Relaxed crystal structures

KNd2CuS4 (Cmcm), relaxed in r2SCANh:
{"group": "Cmcm", "cell": {"a": 4.07, "b": 13.867, "c": 14.001}, "sites": [["K", "4c", 0, 0.1072, 0.25], ["Nd", "8f", 0, 0.3654, 0.0624], ["Cu", "4c", 0, 0.8373, 0.25], ["S", "4a", 0, 0, 0], ["S", "4c", 0, 0.4298, 0.25], ["S", "8f", 0, 0.263, 0.6154]]}

CuBS2 (C222), relaxed in r2SCANh:
{"group": "C222", "cell": {"a": 5.111, "b": 13.576, "c": 4.867}, "sites": [["B", "2a", 0, 0, 0], ["B", "4h", 0, 0.1653, 0.5], ["Cu", "2c", 0.5, 0, 0.5], ["Cu", "4g", 0, 0.3309, 0], ["S", "8l", 0.2041, 0.0848, 0.2399], ["S", "4k", 0.25, 0.25, 0.6933]]}

CuBS2 (C222), relaxed in r2SCANh:
{"group": "C222", "cell": {"a": 4.919, "b": 22.57, "c": 5.066}, "sites": [["B", "2a", 0, 0, 0], ["B", "4g", 0, 0.401, 0], ["B", "4h", 0, 0.3004, 0.5], ["Cu", "2c", 0.5, 0, 0.5], ["Cu", "4h", 0, 0.1024, 0.5], ["Cu", "4g", 0, 0.2014, 0], ["S", "8l", 0.24, 0.0509, 0.2056], ["S", "8l", 0.3053, 0.1502, 0.7529], ["S", "4k", 0.25, 0.25, 0.3075]]}

Cu3BS3 (Cmc21), relaxed in r2SCANh:
{"group": "Cmc2_1", "cell": {"a": 10.621, "b": 6.586, "c": 5.807}, "sites": [["Cu", "8b", 0.1589, 0.3168, 0.99], ["Cu", "4a", 0, 0.5216, 0.2059], ["B", "4a", 0, 0.1432, 0.4722], ["S", "8b", 0.1467, 0.2983, 0.388], ["S", "4a", 0, 0.1207, 0.8171]]}
